Relaxed structures: β-Al0.25In0.5Ga1.25O3/β-Al0.25Ga1.75O3 on β-In0.25Ga1.75O3(010)

Each layer is strained to the substrate's lattice, and an alloy is one ordered cell. In a superlattice, the layers' middles were held while the interfaces relaxed.

A superlattice of the two layers (Al8Ga41In7O84), relaxed in r2SCAN:
140
Lattice="5.861 0 0 -2.866 12.1013 0 0 0 21.4349" pbc="T T T"
Al 2.99 4.072 0.028
In -0.048 7.973 0.007
Ga 1.406 1.918 1.44
O 4.365 0.101 1.457
O 1.639 3.931 1.471
O 4.169 4.074 1.505
Ga -0.016 4.858 1.487
Ga 2.936 7.041 1.504
Ga 1.635 10.247 1.465
O -1.328 12.091 1.475
O -1.365 7.997 1.624
O 1.435 8.166 1.571
Ga 4.414 1.13 2.979
O 0.185 2.008 2.964
O 2.837 2.164 2.986
Al 3.013 4.108 3.007
O 0.069 5.961 2.964
O 2.876 5.985 3.002
Ga -0.032 7.942 3.019
O 0.185 10.004 2.976
O 2.825 10.195 2.981
Ga -1.391 11.026 2.976
O 4.346 0.061 4.482
Ga 1.423 1.946 4.482
O 1.651 3.969 4.482
O 4.196 4.103 4.482
Ga 0.004 4.911 4.482
Ga 2.962 7.093 4.482
O -1.277 7.988 4.482
O 1.385 8.133 4.482
Ga 1.594 10.186 4.482
O -1.335 12.087 4.482
Ga 4.413 1.128 5.975
O 0.181 2.007 5.975
O 2.842 2.172 5.975
Al 3.022 4.137 5.975
O 0.076 5.98 5.975
O 2.903 6.021 5.975
Ga -0.038 7.935 5.975
O 0.178 9.991 5.975
O 2.828 10.147 5.975
Ga -1.404 11.016 5.975
O 4.199 4.099 7.445
O -1.285 7.98 7.449
O 4.354 0.079 7.484
Ga 1.41 1.918 7.497
O 1.644 3.958 7.469
Ga 0.001 4.924 7.479
Ga 2.958 7.079 7.48
O 1.39 8.14 7.465
Ga 1.602 10.217 7.484
O -1.331 12.079 7.473
Al 3.003 4.086 8.903
Ga -0.027 7.981 8.915
Ga 4.417 1.132 8.999
O 0.22 1.93 9.044
O 2.819 2.129 9
O 0.094 6.005 8.975
O 2.883 5.996 8.982
O 0.185 10.023 8.965
O 2.83 10.194 8.987
Ga -1.394 11.044 8.997
O 4.264 4.038 10.28
O -1.319 8.039 10.336
O 1.573 3.842 10.363
Ga 0.019 4.877 10.431
Ga 2.959 7.141 10.429
O 1.429 8.204 10.388
O 1.523 0.013 10.497
O 4.359 0.079 10.507
Al 1.395 1.878 10.524
Ga 1.636 10.251 10.51
Ga 4.413 1.091 12.047
O 0.22 1.904 12.045
O 2.738 1.958 12.018
In 3.012 4.117 11.969
O 0.073 5.811 12.032
O 2.896 6.236 12.042
In -0.023 7.963 11.979
O 0.234 10.145 12.026
O 2.858 10.213 12.043
Ga -1.378 11.105 12.045
O 4.371 0.1 13.597
Al 1.344 1.835 13.609
O 1.519 3.76 13.581
O 4.335 3.926 13.577
Ga 0.026 4.847 13.603
Ga 2.961 7.211 13.604
O -1.348 8.119 13.578
O 1.459 8.278 13.581
Ga 1.669 10.291 13.601
O -1.368 12.098 13.597
Ga 4.396 1.082 15.162
O 0.213 1.856 15.162
O 2.719 1.922 15.162
In 2.976 4.073 15.162
O 0.099 5.852 15.162
O 2.887 6.21 15.162
In -0.003 8.014 15.162
O 0.245 10.18 15.162
O 2.852 10.245 15.162
Ga -1.376 11.11 15.162
O 4.369 0.108 16.73
Al 1.332 1.812 16.73
O 1.497 3.752 16.73
O 4.34 3.939 16.73
Ga 0.022 4.867 16.73
Ga 2.96 7.196 16.73
O -1.359 8.113 16.73
O 1.474 8.283 16.73
Ga 1.676 10.312 16.73
O -1.373 12.085 16.73
Ga 4.411 1.086 18.29
O 0.214 1.904 18.293
O 2.73 1.941 18.302
In 3.002 4.086 18.344
O 0.045 5.8 18.322
O 2.852 6.193 18.27
In -0.015 7.969 18.313
O 0.244 10.156 18.301
O 2.859 10.25 18.286
Ga -1.366 11.106 18.293
O 1.521 0.023 19.84
O 4.369 0.096 19.841
Al 1.388 1.876 19.824
Ga 1.668 10.274 19.832
Ga -0.003 4.805 19.898
Ga 2.933 7.097 19.881
O -1.404 8.066 19.867
O 1.467 8.233 19.868
O 1.57 3.814 19.967
O 4.224 4.011 20.057
O 0.218 1.928 21.314
Ga 4.413 1.134 21.363
O 2.811 2.119 21.363
O 0.075 5.862 21.387
O 2.876 6.008 21.384
O 0.233 10.139 21.385
O 2.857 10.207 21.376
Ga -1.383 11.096 21.364
